Relaxed structures: P63mc MgTe(11-20) on I4/mmm La2O2Te(102)

2 cells of MgTe(11-20) on 2 of La2O2Te(102), with [1-100] along [010]; the film is strained by +4.3% and +3.8% in the plane and −3.4% along its normal. The learned potential PET-MAD placed the film on the substrate, for up to three pairs of terminations. DFT then relaxed up to 6 Å on each side of the interface, with the rest of the substrate held and the rest of the film rigid, and the same atoms of each slab alone.

The interface (44 La, 32 Mg, 44 O and 54 Te atoms), relaxed in r2SCAN+rVV10:
174
Lattice="8.226 0 0 0 15.4434 0 0 0 50.4" pbc="T T F"
La 2.054 13.472 7.364
La 6.167 13.472 7.364
O 4.111 14.414 7.746
O 8.224 14.414 7.746
Te 0 10.816 7.815
Te 4.113 10.816 7.815
O 0.002 6.955 7.942
O 4.115 6.955 7.942
La 2.054 7.932 8.464
La 6.168 7.932 8.464
La -0.001 4.862 9.043
La 4.112 4.862 9.043
Te 2.05 2.111 9.545
Te 6.163 2.111 9.545
O 2.056 5.897 9.602
O 6.169 5.897 9.602
O 2.056 13.667 9.58
O 6.169 13.667 9.58
La 4.112 14.738 10.121
La 8.225 14.738 10.121
La 2.055 11.543 10.702
La 6.168 11.543 10.702
O 0.001 4.895 11.343
O 4.114 4.895 11.343
Te 4.112 8.727 11.288
Te 8.225 8.727 11.288
O -0.001 12.62 11.303
O 4.112 12.62 11.303
La 2.055 5.892 12.003
La 6.168 5.892 12.003
La 4.111 2.753 12.404
La 8.224 2.753 12.404
O 2.057 3.807 13.041
O 6.17 3.807 13.041
O 2.057 11.529 13.041
O 6.17 11.529 13.041
Te 2.057 15.39 13.041
Te 6.17 15.39 13.041
La 0 12.54 13.677
La 4.113 12.54 13.677
La 2.057 9.422 14.145
La 6.17 9.422 14.145
O 0 2.712 14.781
O 4.113 2.712 14.781
Te 0 6.572 14.781
Te 4.113 6.572 14.781
O 0 10.433 14.781
O 4.113 10.433 14.781
La 2.057 3.723 15.418
La 6.17 3.723 15.418
La 0 0.605 15.885
La 4.113 0.605 15.885
O 2.057 1.616 16.522
O 6.17 1.616 16.522
O 2.057 9.338 16.522
O 6.17 9.338 16.522
Te 2.057 13.199 16.522
Te 6.17 13.199 16.522
La 0 10.35 17.158
La 4.113 10.35 17.158
La 2.057 7.231 17.625
La 6.17 7.231 17.625
O 0 0.521 18.262
O 4.113 0.521 18.262
Te 0 4.382 18.262
Te 4.113 4.382 18.262
O 0 8.242 18.262
O 4.113 8.242 18.262
La 2.057 1.532 18.899
La 6.17 1.532 18.899
La 0 13.857 19.366
La 4.113 13.857 19.366
O 2.057 7.147 20.003
O 6.17 7.147 20.003
Te 2.057 11.008 20.003
Te 6.17 11.008 20.003
O 2.057 14.869 20.003
O 6.17 14.869 20.003
La 0 8.203 20.644
La 4.12 8.202 20.648
La 2.051 5.061 21.058
La 6.195 5.064 21.09
Te 0.002 2.281 21.711
O 4.13 6.043 21.739
O 0.004 6.071 21.717
O 0.002 13.722 21.734
Te 4.126 2.192 21.776
O 4.11 13.744 21.796
La 2.033 14.79 22.352
La 6.192 14.773 22.369
La 0.025 11.597 22.965
La 4.068 11.66 23.035
O 2.032 5.048 23.46
Te 2.08 8.813 23.493
Te 6.186 8.799 23.5
O 6.228 12.648 23.527
O 6.232 5.048 23.553
O 1.975 12.738 23.571
La 4.112 6.072 24.032
La 0.038 6.122 24.056
La 2.111 2.951 24.51
La 6.14 2.986 24.633
Te 0.068 0.183 24.979
O 4.074 3.952 25.001
Te 4.241 0.148 25.325
O 4.02 12.118 25.318
O 0.155 3.995 25.418
O 0.098 11.616 25.547
La 6.147 12.796 25.801
La 2.013 13.004 25.878
Mg 8.21 10.209 26.894
Mg 0.098 4.176 27.353
Te 0.398 7.088 27.367
Te 5.496 10.137 27.619
Mg 5.764 0.34 27.778
Te 5.884 3.095 27.901
Mg 6.149 7.672 28.366
Te 7.777 13.921 28.376
Te 1.603 10.665 29.421
Te 1.567 2.94 29.506
Mg 1.336 0.054 29.75
Mg 4.334 11.605 29.71
Te 3.991 14.472 29.656
Mg 1.681 7.89 29.77
Mg 4.203 3.805 29.918
Te 4.194 6.633 29.915
Mg 0.188 11.713 31.742
Mg 0.147 3.885 31.816
Te 0.101 6.802 31.852
Mg 5.573 15.429 31.864
Te 5.714 2.851 32.044
Mg 5.675 7.848 32.025
Te 5.73 10.688 31.956
Te 0.039 14.546 32.07
Mg 1.506 0.118 34.129
Te 1.542 2.978 34.129
Mg 4.22 3.979 34.129
Te 4.179 6.838 34.13
Mg 1.506 7.84 34.129
Te 1.542 10.7 34.129
Mg 4.22 11.7 34.129
Te 4.179 14.56 34.13
Mg 5.619 0.118 36.328
Te 5.655 2.978 36.329
Mg 0.107 3.979 36.329
Te 0.066 6.838 36.329
Mg 5.619 7.84 36.328
Te 5.655 10.7 36.329
Mg 0.107 11.7 36.329
Te 0.066 14.56 36.329
Mg 1.506 0.118 38.528
Te 1.542 2.978 38.529
Mg 4.22 3.979 38.529
Te 4.179 6.838 38.529
Mg 1.506 7.84 38.528
Te 1.542 10.7 38.529
Mg 4.22 11.7 38.529
Te 4.179 14.56 38.529
Mg 5.596 0.115 40.796
Te 5.657 2.996 40.752
Mg 0.126 3.976 40.797
Te 0.067 6.857 40.753
Mg 5.596 7.836 40.796
Te 5.657 10.718 40.752
Mg 0.126 11.698 40.797
Te 0.067 14.579 40.753
Mg 1.948 0.458 42.34
Mg 3.777 4.32 42.346
Mg 1.948 8.18 42.34
Mg 3.777 12.042 42.346
Te 1.467 3.056 43.046
Te 4.254 6.914 43.04
Te 1.467 10.777 43.046
Te 4.254 14.636 43.04

The strained slab of P63mc MgTe(11-20) alone (32 Mg and 32 Te atoms), relaxed in r2SCAN+rVV10:
64
Lattice="8.226 0 0 0 15.4434 0 0 0 28.8" pbc="T T F"
Te 5.605 3.055 6.588
Te 0.17 6.918 6.581
Te 5.604 10.778 6.587
Te 0.171 14.641 6.579
Mg 6.093 0.466 7.298
Mg 7.905 4.331 7.298
Mg 6.093 8.187 7.298
Mg 7.905 12.053 7.297
Mg 1.512 0.124 8.825
Mg 4.256 3.984 8.825
Mg 1.513 7.846 8.823
Mg 4.256 11.707 8.824
Te 1.562 3.006 8.891
Te 4.21 6.866 8.887
Te 1.561 10.729 8.89
Te 4.209 14.589 8.887
Mg 5.63 0.118 11.133
Te 5.68 2.983 11.089
Mg 0.131 3.979 11.129
Te 0.084 6.845 11.084
Mg 5.63 7.839 11.133
Te 5.68 10.704 11.088
Mg 0.13 11.702 11.129
Te 0.083 14.566 11.086
Mg 1.524 0.097 13.303
Te 1.559 2.957 13.304
Mg 4.237 3.957 13.304
Te 4.196 6.817 13.304
Mg 1.524 7.819 13.303
Te 1.559 10.678 13.304
Mg 4.237 11.679 13.304
Te 4.196 14.539 13.304
Mg 5.637 0.097 15.503
Te 5.672 2.957 15.504
Mg 0.124 3.957 15.504
Te 0.083 6.817 15.504
Mg 5.637 7.819 15.503
Te 5.672 10.678 15.504
Mg 0.124 11.679 15.504
Te 0.083 14.539 15.504
Mg 1.524 0.097 17.703
Te 1.559 2.957 17.704
Mg 4.237 3.957 17.703
Te 4.196 6.817 17.704
Mg 1.524 7.819 17.703
Te 1.559 10.678 17.704
Mg 4.237 11.679 17.703
Te 4.196 14.539 17.704
Te 5.674 2.975 19.927
Te 0.084 6.836 19.928
Te 5.674 10.697 19.927
Te 0.084 14.557 19.928
Mg 5.613 0.093 19.97
Mg 0.144 3.954 19.972
Mg 5.613 7.815 19.97
Mg 0.144 11.676 19.972
Mg 1.966 0.437 21.514
Mg 3.794 4.299 21.521
Mg 1.966 8.158 21.514
Mg 3.794 12.021 21.521
Te 1.485 3.034 22.221
Te 4.272 6.892 22.214
Te 1.485 10.756 22.221
Te 4.272 14.614 22.214
